Relaxed structures from a DFT study of an adlayer of Me-amd on Co(0001)

They can include metastable forms and reference structures, such as a clean host or a free molecule. Learned potentials proposed many of the starting structures, and made any amorphous part.

A slab (C8Co100H18N4, net moment 165.1 μB), relaxed in rev-vdW-DF2 with the first 50 atoms held:
130
Lattice="12.3913 0 0 -6.1956 10.7311 0 0 0 25" pbc="T T F"
Co 0 1.431 6
Co 2.478 1.431 6
Co 4.956 1.431 6
Co 7.435 1.431 6
Co 9.913 1.431 6
Co -1.239 3.577 6
Co 1.239 3.577 6
Co 3.717 3.577 6
Co 6.196 3.577 6
Co 8.674 3.577 6
Co -2.478 5.723 6
Co 0 5.723 6
Co 2.478 5.723 6
Co 4.957 5.723 6
Co 7.435 5.723 6
Co -3.717 7.87 6
Co -1.239 7.87 6
Co 1.239 7.87 6
Co 3.717 7.87 6
Co 6.196 7.87 6
Co -4.957 10.016 6
Co -2.478 10.016 6
Co 0 10.016 6
Co 2.478 10.016 6
Co 4.957 10.016 6
Co 1.239 0.715 8.001
Co 3.717 0.715 8.001
Co 6.196 0.715 8.001
Co 8.674 0.715 8.001
Co 11.152 0.715 8.001
Co 0 2.862 8.001
Co 2.478 2.862 8.001
Co 4.957 2.862 8.001
Co 7.435 2.862 8.001
Co 9.913 2.862 8.001
Co -1.239 5.008 8.001
Co 1.239 5.008 8.001
Co 3.717 5.008 8.001
Co 6.196 5.008 8.001
Co 8.674 5.008 8.001
Co -2.478 7.154 8.001
Co 0 7.154 8.001
Co 2.478 7.154 8.001
Co 4.957 7.154 8.001
Co 7.435 7.154 8.001
Co -3.717 9.3 8.001
Co -1.239 9.3 8.001
Co 1.239 9.3 8.001
Co 3.717 9.3 8.001
Co 6.196 9.3 8.001
Co -0.02 1.414 10.04
Co 2.477 1.434 10.033
Co 4.951 1.437 10.032
Co 7.448 1.426 10.034
Co 1.242 3.582 10.025
Co 3.714 3.585 10.039
Co 6.187 3.58 10.018
Co 2.472 5.734 10.037
Co 4.941 5.732 10.024
Co 7.448 5.709 10.031
Co -3.712 7.864 10.026
Co -1.238 7.867 10.046
Co 1.237 7.872 10.044
Co 6.186 7.863 10.014
Co -4.95 10.015 10.02
Co -2.473 10.017 10.039
Co 0.002 10.016 10.032
Co 9.912 1.439 10.097
Co -1.247 3.583 10.069
Co 8.69 3.584 10.069
Co -2.479 5.705 10.087
Co -0.019 5.718 10.058
Co 3.705 7.895 10.059
Co 2.491 10.035 10.087
Co 4.939 10.024 10.063
Co 6.155 0.712 11.948
Co 0.054 2.814 11.928
Co 7.392 2.89 11.932
Co 6.143 5.018 11.94
Co 7.429 7.168 11.93
Co 6.248 9.269 11.923
Co 1.274 0.7 11.955
Co 3.715 0.715 11.986
Co 2.495 2.862 11.972
Co 4.94 2.868 11.973
Co 1.255 5.015 11.969
Co 3.7 5.017 11.983
Co -0.003 7.144 11.991
Co 4.945 7.147 11.96
Co -2.47 7.169 11.981
Co 2.473 7.168 11.991
Co -3.691 9.297 11.968
Co -1.235 9.3 11.987
Co 1.226 9.292 11.979
Co 11.158 0.664 12.074
Co 8.609 0.777 12.068
Co 9.951 2.895 12.076
Co -1.232 4.989 12.103
Co 8.603 5.044 12.079
Co 3.731 9.309 12.1
N -1.75 3.881 13.832
N 4.447 10.356 13.826
H 0.178 2.951 13.899
H 6.4 9.508 13.923
N 8.682 0.833 14.028
N 8.639 5.018 14.041
H 6.892 6.157 14.201
H 7.202 2.293 14.274
C 9.618 0.109 14.603
C -0.653 3.246 14.577
C 9.658 4.423 14.622
C 5.527 9.7 14.582
C 7.624 1.439 14.829
C 7.611 5.651 14.864
H 6.791 0.733 15.005
H 5.222 8.728 15.006
H -0.975 2.321 15.088
H -0.189 3.933 15.305
H 5.919 10.35 15.386
H 7.04 4.913 15.455
H 8.035 6.412 15.543
H 7.99 1.818 15.798
C 9.78 4.344 16.122
C 3.375 10.494 16.07
H 3.617 9.433 16.213
H 10.081 3.338 16.444
H -1.836 5.042 16.479
H 2.384 10.674 16.495
H 8.841 4.598 16.62
H 10.308 0.342 16.651

A slab (C12Co100H27N6, net moment 161.9 μB), relaxed in rev-vdW-DF2 with the first 50 atoms held:
145
Lattice="12.3913 0 0 -6.1956 10.7311 0 0 0 25" pbc="T T F"
Co 0 1.431 6
Co 2.478 1.431 6
Co 4.956 1.431 6
Co 7.435 1.431 6
Co 9.913 1.431 6
Co -1.239 3.577 6
Co 1.239 3.577 6
Co 3.717 3.577 6
Co 6.196 3.577 6
Co 8.674 3.577 6
Co -2.478 5.723 6
Co 0 5.723 6
Co 2.478 5.723 6
Co 4.957 5.723 6
Co 7.435 5.723 6
Co -3.717 7.87 6
Co -1.239 7.87 6
Co 1.239 7.87 6
Co 3.717 7.87 6
Co 6.196 7.87 6
Co -4.957 10.016 6
Co -2.478 10.016 6
Co 0 10.016 6
Co 2.478 10.016 6
Co 4.957 10.016 6
Co 1.239 0.715 8.001
Co 3.717 0.715 8.001
Co 6.196 0.715 8.001
Co 8.674 0.715 8.001
Co 11.152 0.715 8.001
Co 0 2.862 8.001
Co 2.478 2.862 8.001
Co 4.957 2.862 8.001
Co 7.435 2.862 8.001
Co 9.913 2.862 8.001
Co -1.239 5.008 8.001
Co 1.239 5.008 8.001
Co 3.717 5.008 8.001
Co 6.196 5.008 8.001
Co 8.674 5.008 8.001
Co -2.478 7.154 8.001
Co 0 7.154 8.001
Co 2.478 7.154 8.001
Co 4.957 7.154 8.001
Co 7.435 7.154 8.001
Co -3.717 9.3 8.001
Co -1.239 9.3 8.001
Co 1.239 9.3 8.001
Co 3.717 9.3 8.001
Co 6.196 9.3 8.001
Co -0.022 1.41 10.033
Co 2.473 1.448 10.032
Co 4.946 1.446 10.029
Co 7.437 1.424 10.002
Co 1.251 3.578 10.013
Co 8.693 3.582 10.042
Co -0.011 5.726 10.034
Co 2.473 5.726 10.005
Co 4.949 5.715 10.023
Co 7.418 5.702 10.021
Co -3.696 7.844 10.038
Co -1.244 7.857 10.042
Co 1.241 7.887 10.04
Co 3.711 7.886 10.032
Co 6.192 7.87 9.999
Co -4.941 10.011 10.002
Co -2.468 10.007 10.015
Co 0.019 9.999 10.037
Co 9.917 1.449 10.075
Co -1.25 3.578 10.065
Co 3.724 3.58 10.087
Co 6.17 3.578 10.052
Co -2.467 5.713 10.086
Co 2.495 10.014 10.092
Co 4.942 10.033 10.063
Co 1.252 0.684 11.934
Co 3.703 0.659 11.929
Co 6.151 0.71 11.912
Co 0.052 2.805 11.918
Co 7.435 2.876 11.905
Co 1.267 5.016 11.936
Co 2.478 7.146 11.946
Co 4.965 7.151 11.933
Co 7.383 7.17 11.914
Co -3.697 9.278 11.95
Co 6.26 9.288 11.915
Co 8.613 0.811 11.993
Co 2.466 2.867 12.036
Co 6.133 5.02 12.045
Co 8.598 5.045 11.997
Co 3.699 5.072 12.032
Co 0.037 7.183 11.957
Co -1.24 9.273 11.964
Co 11.116 0.701 12.083
Co 9.905 2.93 12.107
Co -1.101 4.981 12.105
Co -2.493 7.134 12.076
Co 3.805 9.215 12.121
Co 1.253 9.346 12.094
Co 4.979 2.765 12.204
N 3.526 2.947 13.606
N 5.547 4.099 13.609
N -3.055 5.949 13.594
N 2.009 10.476 13.582
N -1.743 3.94 13.737
N 4.41 10.319 13.728
C 4.108 4.267 13.805
C -1.857 5.303 13.98
C 3.162 9.766 13.991
H 6.493 0.774 14.254
H 7.595 6.889 14.314
H -5.968 10.424 14.327
H -0.909 2.129 14.383
H 2.975 1.101 14.451
H 7.423 3.69 14.472
H 0.187 3.516 14.626
C 7.333 0.202 14.68
C -0.868 3.19 14.661
C 8.581 6.575 14.695
H 5.676 8.852 14.699
C 5.492 9.94 14.658
C 3.289 2.103 14.784
C 6.381 3.846 14.789
H -1.059 7.045 14.945
C 3.658 5.064 15.011
H 2.579 5.268 14.957
H 0.013 5.632 15.027
H 4.186 6.026 15.028
H 2.039 8.251 15.011
C -1.036 5.953 15.072
H -3.303 7.468 15.097
H 3.796 8.04 15.13
C 2.994 8.784 15.126
H 6.045 2.951 15.341
H 0.713 10.093 15.256
H 7.895 0.867 15.363
H 4.196 1.999 15.405
H 2.485 2.527 15.412
H 6.348 4.708 15.479
H 8.423 5.851 15.516
H -1.242 3.299 15.695
H 5.248 10.299 15.675
H 3.871 4.535 15.959
H -1.429 5.706 16.076
H 2.998 9.296 16.106

A slab (C12Co100H27N6, net moment 164.9 μB), relaxed in rev-vdW-DF2 with the first 50 atoms held:
145
Lattice="12.3913 0 0 -6.1956 10.7311 0 0 0 25" pbc="T T F"
Co 0 1.431 6
Co 2.478 1.431 6
Co 4.956 1.431 6
Co 7.435 1.431 6
Co 9.913 1.431 6
Co -1.239 3.577 6
Co 1.239 3.577 6
Co 3.717 3.577 6
Co 6.196 3.577 6
Co 8.674 3.577 6
Co -2.478 5.723 6
Co 0 5.723 6
Co 2.478 5.723 6
Co 4.957 5.723 6
Co 7.435 5.723 6
Co -3.717 7.87 6
Co -1.239 7.87 6
Co 1.239 7.87 6
Co 3.717 7.87 6
Co 6.196 7.87 6
Co -4.957 10.016 6
Co -2.478 10.016 6
Co 0 10.016 6
Co 2.478 10.016 6
Co 4.957 10.016 6
Co 1.239 0.715 8.001
Co 3.717 0.715 8.001
Co 6.196 0.715 8.001
Co 8.674 0.715 8.001
Co 11.152 0.715 8.001
Co 0 2.862 8.001
Co 2.478 2.862 8.001
Co 4.957 2.862 8.001
Co 7.435 2.862 8.001
Co 9.913 2.862 8.001
Co -1.239 5.008 8.001
Co 1.239 5.008 8.001
Co 3.717 5.008 8.001
Co 6.196 5.008 8.001
Co 8.674 5.008 8.001
Co -2.478 7.154 8.001
Co 0 7.154 8.001
Co 2.478 7.154 8.001
Co 4.957 7.154 8.001
Co 7.435 7.154 8.001
Co -3.717 9.3 8.001
Co -1.239 9.3 8.001
Co 1.239 9.3 8.001
Co 3.717 9.3 8.001
Co 6.196 9.3 8.001
Co -0.004 1.433 10.034
Co 4.958 1.417 10.023
Co -1.229 3.581 10.011
Co 6.213 3.566 10.024
Co 8.659 3.566 10.04
Co -2.481 5.727 10.013
Co 0.022 5.717 10.027
Co 7.432 5.726 10.014
Co -3.72 7.878 10.026
Co -1.243 7.868 10.005
Co 1.266 7.862 10.031
Co 6.179 7.864 10.041
Co -4.968 10.023 10.037
Co -2.5 10.021 10.016
Co -0.009 10.029 10.021
Co 7.421 1.418 10.098
Co 9.896 1.421 10.051
Co 2.464 1.46 10.05
Co 1.259 3.595 10.082
Co 3.706 3.59 10.056
Co 2.48 5.73 10.101
Co 4.934 5.729 10.055
Co 3.73 7.865 10.112
Co 2.498 10.029 10.07
Co 4.941 10.005 10.06
Co 3.67 0.706 11.938
Co 4.998 2.833 11.899
Co 9.974 2.896 11.924
Co -1.27 5.032 11.927
Co 6.244 4.972 11.924
Co -0.031 7.184 11.914
Co 7.474 7.155 11.938
Co -1.298 9.271 11.924
Co 1.189 9.321 11.907
Co 1.226 0.727 11.992
Co 11.156 0.697 11.971
Co 0.011 2.85 11.963
Co 8.68 5.023 11.95
Co -2.487 7.157 11.967
Co -3.74 9.305 11.976
Co 6.201 9.305 11.972
Co 6.123 0.661 12.061
Co 8.679 0.767 12.094
Co 2.51 2.876 12.102
Co 7.484 2.852 12.077
Co 3.711 4.973 12.069
Co 1.166 5.058 12.074
Co 5.035 7.102 12.074
Co 2.493 7.202 12.08
Co 3.683 9.31 12.107
N 8.121 1.867 13.842
N 3.223 4.005 13.848
N 3 8.219 13.842
H 10.059 2.741 13.948
H 5.159 3.135 13.911
H 1.014 8.946 13.925
N 6.167 0.645 14.016
N 1.149 5.006 14.041
N 5.052 7.174 14.036
H -0.74 5.896 14.185
H 6.803 6.048 14.233
H -1.284 9.72 14.269
C 7.107 1.352 14.609
C 9.191 2.528 14.606
C 4.359 3.466 14.602
C 2.185 4.443 14.627
C 4.058 7.813 14.613
C 1.879 8.786 14.598
C -0.007 5.4 14.841
C 6.201 6.751 14.831
C -1.022 10.654 14.8
H 4.231 0.49 14.897
H 8.875 3.495 15.035
H 6.858 7.604 15.085
H 2.124 9.759 15.057
H 4.082 2.598 15.223
H 4.83 4.232 15.246
H -0.508 4.528 15.301
H 9.59 1.877 15.406
H 1.518 8.094 15.381
H 0.255 6.12 15.637
H 5.905 6.234 15.761
H -0.66 10.373 15.803
C 7.078 1.64 16.091
C 2.243 4.231 16.118
C 4.066 8.149 16.084
H 3.81 9.208 16.23
H 7.333 2.693 16.276
H 2.273 3.153 16.346
H 6.088 1.452 16.519
H 3.155 4.674 16.548
H 5.045 7.974 16.538
H 7.813 1.03 16.643
H 1.378 4.659 16.631
H 3.317 7.557 16.635

A slab (C12Co100H27N6, net moment 163.3 μB), relaxed in rev-vdW-DF2 with the first 50 atoms held:
145
Lattice="12.3913 0 0 -6.1956 10.7311 0 0 0 25" pbc="T T F"
Co 0 1.431 6
Co 2.478 1.431 6
Co 4.956 1.431 6
Co 7.435 1.431 6
Co 9.913 1.431 6
Co -1.239 3.577 6
Co 1.239 3.577 6
Co 3.717 3.577 6
Co 6.196 3.577 6
Co 8.674 3.577 6
Co -2.478 5.723 6
Co 0 5.723 6
Co 2.478 5.723 6
Co 4.957 5.723 6
Co 7.435 5.723 6
Co -3.717 7.87 6
Co -1.239 7.87 6
Co 1.239 7.87 6
Co 3.717 7.87 6
Co 6.196 7.87 6
Co -4.957 10.016 6
Co -2.478 10.016 6
Co 0 10.016 6
Co 2.478 10.016 6
Co 4.957 10.016 6
Co 1.239 0.715 8.001
Co 3.717 0.715 8.001
Co 6.196 0.715 8.001
Co 8.674 0.715 8.001
Co 11.152 0.715 8.001
Co 0 2.862 8.001
Co 2.478 2.862 8.001
Co 4.957 2.862 8.001
Co 7.435 2.862 8.001
Co 9.913 2.862 8.001
Co -1.239 5.008 8.001
Co 1.239 5.008 8.001
Co 3.717 5.008 8.001
Co 6.196 5.008 8.001
Co 8.674 5.008 8.001
Co -2.478 7.154 8.001
Co 0 7.154 8.001
Co 2.478 7.154 8.001
Co 4.957 7.154 8.001
Co 7.435 7.154 8.001
Co -3.717 9.3 8.001
Co -1.239 9.3 8.001
Co 1.239 9.3 8.001
Co 3.717 9.3 8.001
Co 6.196 9.3 8.001
Co -0.001 1.429 10.001
Co 4.968 1.448 10.032
Co 7.466 1.411 10.029
Co 9.916 1.403 10.036
Co 2.495 1.45 10.028
Co -1.23 3.599 10.024
Co 1.27 3.57 10.033
Co 8.684 3.601 10.028
Co -0.026 5.717 10.031
Co 2.483 5.715 10.005
Co -3.718 7.856 10.041
Co -1.267 7.862 10.036
Co 1.228 7.856 10.007
Co 3.719 7.871 10.033
Co 6.195 7.874 10.048
Co -4.984 10.011 10.034
Co -2.49 10.023 10.008
Co -0.009 10.015 10
Co 3.738 3.572 10.091
Co 6.195 3.587 10.069
Co -2.487 5.742 10.106
Co 4.968 5.708 10.06
Co 7.427 5.703 10.087
Co 2.486 10.016 10.062
Co 4.946 9.997 10.087
Co 3.742 0.708 11.946
Co 6.225 0.681 11.939
Co 1.313 0.775 11.92
Co 7.503 2.805 11.915
Co 9.944 2.8 11.898
Co 0.031 2.874 11.921
Co 1.164 5.034 11.923
Co 2.433 7.138 11.934
Co -0.03 7.161 11.947
Co -3.744 9.337 11.928
Co -1.249 9.334 11.926
Co 1.171 9.26 11.921
Co 11.241 0.753 11.985
Co 3.644 5.077 12.006
Co 4.949 7.14 11.954
Co 7.399 7.157 11.973
Co 8.724 0.669 12.103
Co 5.06 2.77 12.111
Co 2.494 2.911 12.086
Co -1.268 4.982 12.079
Co 6.158 4.998 12.127
Co 8.711 4.979 12.082
Co -2.511 7.234 12.086
Co 3.627 9.193 12.109
Co 6.203 9.335 12.09
N 3.236 3.993 13.591
N 5.436 10.431 13.59
N 5.633 3.856 13.737
N 3.038 10.262 13.735
N -2.355 4.87 13.844
H 9.925 2.743 13.943
C 4.395 3.272 13.975
N -2.493 7.171 14.041
C 4.286 9.695 13.972
H -2.86 9.222 14.223
H 0.902 0.777 14.306
H 1.549 5.036 14.307
H 1.023 10.335 14.33
H 7.589 4.104 14.413
H 7.009 2.425 14.604
C 10.194 3.609 14.585
C -2.335 6.001 14.621
C 0.071 0.175 14.709
C 6.716 3.49 14.666
C 2.393 4.451 14.709
H 1.8 8.781 14.72
C 1.962 9.871 14.667
H -1.156 3.447 14.917
C -2.568 8.376 14.864
H 5.04 1.488 15.022
H 3.283 1.724 14.957
H 3.696 7.872 14.988
H 5.441 8.182 14.956
C 4.245 2.243 15.073
C 4.457 8.659 15.062
H 1.978 3.608 15.291
H -1.589 8.633 15.31
H -5.693 10.074 15.293
H 11.865 0.817 15.386
H 2.976 5.104 15.386
H 9.522 3.543 15.46
H 6.413 3.717 15.704
H -3.319 8.283 15.668
H 2.201 10.248 15.679
H 4.274 2.711 16.075
C -2.12 5.878 16.109
H 4.389 9.114 16.068
H -1.301 5.177 16.325
H -3.021 5.487 16.61
H -1.873 6.841 16.563

A slab (C12Co100H27N6, net moment 164.9 μB), relaxed in rev-vdW-DF2 with the first 50 atoms held:
145
Lattice="12.3913 0 0 -6.1956 10.7311 0 0 0 25" pbc="T T F"
Co 0 1.431 6
Co 2.478 1.431 6
Co 4.956 1.431 6
Co 7.435 1.431 6
Co 9.913 1.431 6
Co -1.239 3.577 6
Co 1.239 3.577 6
Co 3.717 3.577 6
Co 6.196 3.577 6
Co 8.674 3.577 6
Co -2.478 5.723 6
Co 0 5.723 6
Co 2.478 5.723 6
Co 4.957 5.723 6
Co 7.435 5.723 6
Co -3.717 7.87 6
Co -1.239 7.87 6
Co 1.239 7.87 6
Co 3.717 7.87 6
Co 6.196 7.87 6
Co -4.957 10.016 6
Co -2.478 10.016 6
Co 0 10.016 6
Co 2.478 10.016 6
Co 4.957 10.016 6
Co 1.239 0.715 8.001
Co 3.717 0.715 8.001
Co 6.196 0.715 8.001
Co 8.674 0.715 8.001
Co 11.152 0.715 8.001
Co 0 2.862 8.001
Co 2.478 2.862 8.001
Co 4.957 2.862 8.001
Co 7.435 2.862 8.001
Co 9.913 2.862 8.001
Co -1.239 5.008 8.001
Co 1.239 5.008 8.001
Co 3.717 5.008 8.001
Co 6.196 5.008 8.001
Co 8.674 5.008 8.001
Co -2.478 7.154 8.001
Co 0 7.154 8.001
Co 2.478 7.154 8.001
Co 4.957 7.154 8.001
Co 7.435 7.154 8.001
Co -3.717 9.3 8.001
Co -1.239 9.3 8.001
Co 1.239 9.3 8.001
Co 3.717 9.3 8.001
Co 6.196 9.3 8.001
Co -0.004 1.434 10.034
Co 4.958 1.417 10.023
Co -1.229 3.581 10.011
Co 6.213 3.567 10.024
Co 8.659 3.566 10.04
Co -2.481 5.728 10.013
Co 0.022 5.717 10.027
Co 7.433 5.726 10.014
Co -3.72 7.878 10.026
Co -1.243 7.869 10.005
Co 1.266 7.862 10.031
Co 6.179 7.864 10.041
Co -4.968 10.024 10.037
Co -2.5 10.022 10.016
Co -0.009 10.029 10.021
Co 7.421 1.418 10.098
Co 9.896 1.421 10.051
Co 2.464 1.46 10.051
Co 1.26 3.596 10.082
Co 3.706 3.59 10.056
Co 2.48 5.73 10.101
Co 4.934 5.729 10.055
Co 3.73 7.866 10.112
Co 2.498 10.029 10.07
Co 4.941 10.006 10.059
Co 3.67 0.707 11.939
Co 4.998 2.833 11.9
Co 9.974 2.897 11.924
Co -1.27 5.032 11.927
Co 6.244 4.973 11.924
Co -0.031 7.184 11.914
Co 7.474 7.155 11.938
Co -1.298 9.272 11.924
Co 1.189 9.322 11.907
Co 1.226 0.728 11.993
Co 11.156 0.698 11.971
Co 0.012 2.851 11.963
Co 8.68 5.023 11.95
Co -2.487 7.158 11.967
Co -3.74 9.305 11.976
Co 6.201 9.306 11.972
Co 6.123 0.661 12.061
Co 8.679 0.768 12.094
Co 2.51 2.877 12.103
Co 7.484 2.852 12.077
Co 3.712 4.974 12.069
Co 1.166 5.059 12.074
Co 5.036 7.103 12.074
Co 2.494 7.203 12.08
Co 3.683 9.311 12.106
N 8.122 1.869 13.842
N 3.224 4.009 13.849
N 3.001 8.222 13.841
H 10.06 2.74 13.948
H 5.157 3.134 13.912
H 1.014 8.945 13.926
N 6.167 0.647 14.016
N 1.15 5.011 14.041
N 5.054 7.178 14.035
H -0.739 5.902 14.183
H 6.805 6.052 14.234
H -1.296 9.731 14.266
C 7.107 1.355 14.609
C 9.192 2.53 14.606
C 4.36 3.471 14.604
C 2.187 4.453 14.627
C 4.06 7.819 14.612
C 1.881 8.791 14.598
C -0.005 5.41 14.84
C 6.204 6.757 14.831
C -1.02 10.657 14.803
H 4.238 0.501 14.915
H 8.877 3.498 15.033
H 6.861 7.611 15.082
H 2.126 9.768 15.05
H 4.081 2.607 15.23
H 4.834 4.24 15.242
H -0.504 4.541 15.306
H 9.588 1.88 15.407
H 1.523 8.103 15.386
H 0.259 6.135 15.632
H 5.909 6.243 15.763
H -0.651 10.364 15.8
C 7.077 1.642 16.091
C 2.25 4.251 16.12
C 4.072 8.16 16.082
H 3.811 9.219 16.226
H 7.339 2.693 16.278
H 2.28 3.175 16.357
H 6.086 1.459 16.517
H 3.163 4.697 16.544
H 5.052 7.991 16.534
H 7.807 1.027 16.644
H 1.386 4.684 16.632
H 3.327 7.567 16.638

A slab (C16Co100H36N8, net moment 164.2 μB), relaxed in rev-vdW-DF2 with the first 50 atoms held:
160
Lattice="12.3913 0 0 -6.1956 10.7311 0 0 0 25" pbc="T T F"
Co 0 1.431 6
Co 2.478 1.431 6
Co 4.956 1.431 6
Co 7.435 1.431 6
Co 9.913 1.431 6
Co -1.239 3.577 6
Co 1.239 3.577 6
Co 3.717 3.577 6
Co 6.196 3.577 6
Co 8.674 3.577 6
Co -2.478 5.723 6
Co 0 5.723 6
Co 2.478 5.723 6
Co 4.957 5.723 6
Co 7.435 5.723 6
Co -3.717 7.87 6
Co -1.239 7.87 6
Co 1.239 7.87 6
Co 3.717 7.87 6
Co 6.196 7.87 6
Co -4.957 10.016 6
Co -2.478 10.016 6
Co 0 10.016 6
Co 2.478 10.016 6
Co 4.957 10.016 6
Co 1.239 0.715 8.001
Co 3.717 0.715 8.001
Co 6.196 0.715 8.001
Co 8.674 0.715 8.001
Co 11.152 0.715 8.001
Co 0 2.862 8.001
Co 2.478 2.862 8.001
Co 4.957 2.862 8.001
Co 7.435 2.862 8.001
Co 9.913 2.862 8.001
Co -1.239 5.008 8.001
Co 1.239 5.008 8.001
Co 3.717 5.008 8.001
Co 6.196 5.008 8.001
Co 8.674 5.008 8.001
Co -2.478 7.154 8.001
Co 0 7.154 8.001
Co 2.478 7.154 8.001
Co 4.957 7.154 8.001
Co 7.435 7.154 8.001
Co -3.717 9.3 8.001
Co -1.239 9.3 8.001
Co 1.239 9.3 8.001
Co 3.717 9.3 8.001
Co 6.196 9.3 8.001
Co 0.001 1.43 10.006
Co 7.436 1.438 10.002
Co 9.912 1.459 10.042
Co 1.264 3.547 10.049
Co -0.028 5.701 10.033
Co 2.473 5.707 10.002
Co 4.964 5.733 10.047
Co -3.715 7.875 9.995
Co -1.248 7.866 10.005
Co 1.229 7.865 10.004
Co 3.718 7.865 10.047
Co -4.979 10.008 10.025
Co 0 10.012 10.006
Co 2.491 10.004 10.021
Co -2.473 10.051 10.03
Co 2.515 1.442 10.081
Co 4.945 1.45 10.072
Co -1.251 3.592 10.09
Co 3.722 3.559 10.059
Co 6.197 3.595 10.084
Co 8.693 3.577 10.069
Co -2.48 5.694 10.064
Co 7.444 5.709 10.054
Co 6.166 7.878 10.061
Co 4.946 9.995 10.062
Co 1.25 0.731 11.918
Co 6.22 0.654 11.91
Co 8.683 0.665 11.923
Co 11.157 0.689 11.924
Co 1.22 4.992 11.925
Co 3.709 5.005 11.926
Co 2.409 7.107 11.903
Co -2.493 7.182 11.92
Co -0.019 7.164 11.925
Co 7.442 7.233 11.909
Co -3.691 9.314 11.914
Co -1.228 9.271 11.936
Co 1.221 9.283 11.941
Co 0.003 2.837 11.952
Co 7.484 2.779 11.979
Co 3.752 0.684 12.132
Co 9.945 2.821 12.129
Co 2.506 2.862 12.138
Co 5.057 2.872 12.08
Co -1.247 5.044 12.124
Co 8.633 5.003 12.06
Co 6.167 5.166 12.097
Co 4.884 7.206 12.081
Co 3.667 9.266 12.057
Co 6.232 9.338 12.084
N 6.411 3.003 13.595
N 7.437 5.172 13.707
N 4.108 8.185 13.832
H 2.417 6.892 13.9
C 6.335 4.368 13.958
N 6.067 9.376 14.043
N 3.736 0.728 14.096
H 10.231 0.723 14.146
N 2.507 2.691 14.098
N 10.339 2.814 14.06
N -1.387 5.032 14.083
H 1.519 4.534 14.222
H -3.928 6.928 14.247
H -0.583 6.964 14.201
H -1.085 9.881 14.194
H -4.46 10.262 14.23
H 6.707 1.075 14.39
C 7.648 6.296 14.634
C 2.967 7.605 14.554
C 5.001 8.861 14.617
C 6.541 2.103 14.746
C -1.775 3.937 14.741
C 10.212 1.583 14.837
C 3.071 1.676 14.768
H 6.76 6.935 14.765
C -1.83 10.373 14.844
C 1.765 3.68 14.875
C -0.999 6.197 14.874
H 2.238 8.369 14.877
C -5.327 10.04 14.863
H 4.48 4.093 14.976
H 5.056 5.774 14.99
C 5.371 4.726 15.067
H -2.556 9.595 15.147
H 0.807 3.275 15.249
H 0.501 0.272 15.266
H 9.257 1.515 15.392
H 5.645 2.116 15.39
H 7.413 2.405 15.357
H -1.853 6.664 15.401
H 3.28 7.005 15.429
H 11.039 1.461 15.561
H 7.949 5.899 15.623
H -0.224 5.951 15.625
H 2.338 4.074 15.736
H -4.988 9.411 15.708
H -1.292 10.72 15.743
H 5.822 4.572 16.066
C 4.738 9.009 16.095
C -1.903 3.958 16.248
C 2.919 1.61 16.274
H 3.694 9.308 16.273
H 1.894 1.871 16.571
H 9.747 3.228 16.596
H -2.206 4.95 16.603
H 4.894 8.055 16.626
H 5.391 9.759 16.55
H 3.139 0.613 16.667
H -0.944 3.716 16.741
H 3.591 2.328 16.776
